Relaxed structures: Fm-3m CoSi2(110) on F-43m HoNiSb(110)

4 cells of CoSi2(110) on 3 of HoNiSb(110), with [1-10] along [1-1-2]; the film is strained by +2.4% and +2.4% in the plane and −2.3% along its normal. The learned potential PET-MAD placed the film on the substrate, for up to three pairs of terminations. DFT then relaxed up to 6 Å on each side of the interface, with the rest of the substrate held and the rest of the film rigid, and the same atoms of each slab alone.

The interface (28 Co, 30 Ho, 30 Ni, 30 Sb and 56 Si atoms), relaxed in r2SCAN+rVV10:
174
Lattice="4.4356 6.2729 0 -8.8712 6.2729 0 0 0 48" pbc="T T F"
Sb -6.654 6.335 7.307
Sb -2.218 6.335 7.307
Sb 2.218 6.336 7.307
Ho -2.221 3.187 7.364
Ho 2.215 3.186 7.364
Ho -2.221 9.46 7.364
Ni -0.004 1.501 7.559
Ni -4.439 7.774 7.559
Ni -0.004 7.774 7.559
Sb -4.438 3.149 9.603
Sb -0.002 3.149 9.603
Ni -2.218 4.68 9.621
Ni 2.217 4.68 9.621
Ho -4.435 6.272 9.627
Ho 0 6.272 9.627
Ho 4.436 6.272 9.627
Sb -4.438 9.422 9.603
Ni -2.218 10.953 9.621
Ni 0 1.568 11.862
Ho -2.218 3.136 11.862
Ho 2.218 3.136 11.862
Sb -6.653 6.273 11.862
Sb -2.218 6.273 11.862
Sb 2.218 6.273 11.862
Ni -4.436 7.841 11.862
Ni 0 7.841 11.862
Ho -2.218 9.409 11.862
Ho 0 0 14.08
Sb -4.436 3.136 14.08
Sb 0 3.136 14.08
Ni -6.653 4.705 14.08
Ni -2.218 4.705 14.08
Ni 2.218 4.705 14.08
Ho -4.436 6.273 14.08
Ho 0 6.273 14.08
Sb -4.436 9.409 14.08
Ni 0 1.568 16.297
Ho -2.218 3.136 16.297
Ho 2.218 3.137 16.297
Sb -6.653 6.273 16.297
Sb -2.218 6.273 16.297
Sb 2.218 6.273 16.297
Ni -4.436 7.841 16.297
Ni 0 7.841 16.297
Ho -2.218 9.409 16.297
Ho 0 0 18.515
Sb -4.436 3.136 18.515
Sb 0 3.136 18.515
Ni -6.653 4.705 18.515
Ni -2.218 4.705 18.515
Ni 2.218 4.705 18.515
Ho -4.436 6.273 18.515
Ho 0 6.273 18.515
Sb -4.436 9.409 18.515
Ni 0 1.568 20.733
Ho -2.218 3.136 20.733
Ho 2.218 3.137 20.733
Sb -6.653 6.273 20.733
Sb -2.218 6.273 20.733
Sb 2.218 6.273 20.733
Ni -4.436 7.841 20.733
Ni 0 7.841 20.733
Ho -2.218 9.409 20.733
Ni -6.641 4.696 22.94
Ni 2.223 4.688 22.93
Ho -8.856 6.267 22.913
Ho -0.028 6.255 22.937
Sb 0.008 3.132 22.967
Ni -2.216 4.682 22.981
Ho -4.41 6.258 22.958
Sb -4.437 9.394 22.965
Sb 0.005 9.394 22.97
Sb 2.227 6.352 25.017
Ni 0.019 1.589 25.129
Sb -6.661 6.328 25.113
Ho -2.2 3.174 25.235
Ho 2.228 3.185 25.24
Ni -4.412 7.807 25.159
Ni -0.001 7.81 25.16
Ho -2.216 9.459 25.176
Sb -2.196 6.272 25.271
Sb -4.324 9.228 27.342
Sb -0.036 9.22 27.318
Ho -4.547 12.333 27.301
Sb -0.047 2.941 27.435
Ho 0.317 6.073 27.404
Ho -4.58 6.105 27.492
Ni -2.208 4.461 27.857
Ni 2.27 3.875 28.018
Ni -2.231 10.613 28.031
Co -0.974 8.495 29.639
Co 1.132 2.12 29.674
Si -3.245 3.292 29.741
Si -7.627 5.989 29.737
Si -1.285 6.141 29.699
Si -0.982 1.31 29.83
Co 3.296 5.371 29.784
Si -3.221 7.781 29.774
Si 1.19 4.522 29.867
Si -5.464 4.57 29.911
Co -3.405 5.527 29.853
Si -5.616 9.289 29.883
Co -2.206 2.263 31.447
Si 0.015 3.002 31.512
Co -0.002 5.378 31.517
Si 0.026 7.72 31.543
Si -2.183 4.624 31.61
Si 2.197 6.186 31.607
Si -6.64 7.673 31.571
Co -4.393 8.555 31.561
Si -2.163 9.283 31.558
Si -4.405 10.886 31.59
Co -6.647 5.349 31.682
Si -4.481 6.223 31.671
Si -1.091 1.464 33.383
Co 1.105 2.258 33.39
Si -3.321 3.032 33.378
Si 1.131 4.581 33.398
Co -3.294 5.377 33.442
Co 3.313 5.402 33.431
Si -7.823 6.211 33.448
Si -1.106 6.181 33.402
Si -3.266 7.717 33.421
Co -1.073 8.494 33.404
Si -5.571 9.338 33.41
Si -5.458 4.54 33.452
Co -2.204 2.246 35.249
Si -0.021 3.053 35.248
Si -2.171 4.574 35.248
Co -6.64 5.382 35.249
Co 0.013 5.382 35.249
Si -4.457 6.19 35.248
Si 2.197 6.19 35.248
Si -6.607 7.71 35.248
Si 0.047 7.71 35.248
Co -4.422 8.519 35.249
Si -2.239 9.326 35.248
Si -4.389 10.847 35.248
Si -1.063 1.437 37.062
Co 1.119 2.243 37.075
Si -3.348 3.051 37.062
Si -5.499 4.574 37.062
Si 1.155 4.574 37.062
Co -3.317 5.379 37.075
Co 3.337 5.379 37.075
Si -7.783 6.188 37.062
Si -1.13 6.188 37.062
Si -3.281 7.71 37.062
Co -1.099 8.516 37.075
Si -5.566 9.324 37.062
Co -2.208 2.244 38.917
Si -0.019 3.05 38.903
Si -2.176 4.577 38.904
Co -6.643 5.38 38.917
Co 0.01 5.38 38.917
Si -4.455 6.187 38.903
Si 2.199 6.187 38.903
Si -6.612 7.713 38.904
Si 0.042 7.713 38.904
Co -4.425 8.517 38.917
Si -2.237 9.323 38.903
Si -4.394 10.849 38.904
Si -0.992 1.39 40.63
Si -3.42 3.106 40.63
Si -5.428 4.527 40.63
Si 1.226 4.527 40.63
Si -7.856 6.242 40.63
Si -1.203 6.242 40.63
Si -3.21 7.663 40.63
Si -5.638 9.379 40.63
Co 1.12 2.247 40.672
Co -3.315 5.383 40.672
Co 3.338 5.383 40.672
Co -1.098 8.52 40.672

The strained slab of Fm-3m CoSi2(110) alone (28 Co and 56 Si atoms), relaxed in r2SCAN+rVV10:
84
Lattice="4.4356 6.2729 0 -8.8712 6.2729 0 0 0 24" pbc="T T F"
Co 1.145 2.236 6.505
Co -3.291 5.373 6.505
Co 3.363 5.373 6.505
Co -1.073 8.509 6.505
Si -0.995 1.397 6.605
Si -3.369 3.076 6.605
Si -5.431 4.533 6.605
Si 1.223 4.534 6.605
Si -7.805 6.212 6.605
Si -1.151 6.212 6.605
Si -3.213 7.67 6.605
Si -5.587 9.348 6.605
Co -2.182 2.236 8.314
Si 0.017 3.034 8.331
Si -2.163 4.575 8.331
Co -6.618 5.373 8.314
Co 0.036 5.373 8.314
Si -4.419 6.17 8.331
Si 2.235 6.17 8.331
Si -6.599 7.712 8.331
Si 0.055 7.712 8.331
Co -4.4 8.509 8.314
Si -2.201 9.307 8.331
Si -4.381 10.848 8.331
Si -1.037 1.427 10.175
Co 1.145 2.236 10.163
Si -3.327 3.046 10.175
Si -5.473 4.563 10.175
Si 1.181 4.563 10.175
Co -3.291 5.373 10.163
Co 3.363 5.373 10.163
Si -7.762 6.182 10.175
Si -1.109 6.182 10.175
Si -3.255 7.7 10.175
Co -1.073 8.509 10.163
Si -5.544 9.319 10.175
Co -2.181 2.237 12.001
Si 0.002 3.044 12.001
Si -2.148 4.565 12.001
Co -6.617 5.373 12.001
Co 0.036 5.373 12.001
Si -4.434 6.181 12.001
Si 2.22 6.181 12.001
Si -6.584 7.701 12.001
Si 0.07 7.701 12.001
Co -4.399 8.51 12.001
Si -2.216 9.317 12.001
Si -4.366 10.838 12.001
Si -1.04 1.428 13.815
Co 1.142 2.234 13.828
Si -3.325 3.042 13.815
Si -5.476 4.565 13.815
Si 1.178 4.565 13.815
Co -3.293 5.37 13.828
Co 3.36 5.37 13.828
Si -7.76 6.179 13.815
Si -1.107 6.179 13.815
Si -3.258 7.701 13.815
Co -1.076 8.507 13.828
Si -5.542 9.315 13.815
Co -2.184 2.235 15.67
Si 0.004 3.041 15.655
Si -2.153 4.568 15.656
Co -6.62 5.371 15.67
Co 0.033 5.371 15.67
Si -4.431 6.178 15.655
Si 2.222 6.178 15.655
Si -6.589 7.704 15.656
Si 0.065 7.704 15.656
Co -4.402 8.508 15.67
Si -2.214 9.314 15.655
Si -4.371 10.841 15.656
Si -0.969 1.381 17.383
Co 1.143 2.238 17.424
Si -3.397 3.097 17.383
Si -5.404 4.518 17.383
Si 1.249 4.518 17.383
Co -3.292 5.375 17.424
Co 3.361 5.375 17.424
Si -7.833 6.233 17.383
Si -1.179 6.233 17.383
Si -3.187 7.654 17.383
Co -1.075 8.511 17.424
Si -5.615 9.37 17.383
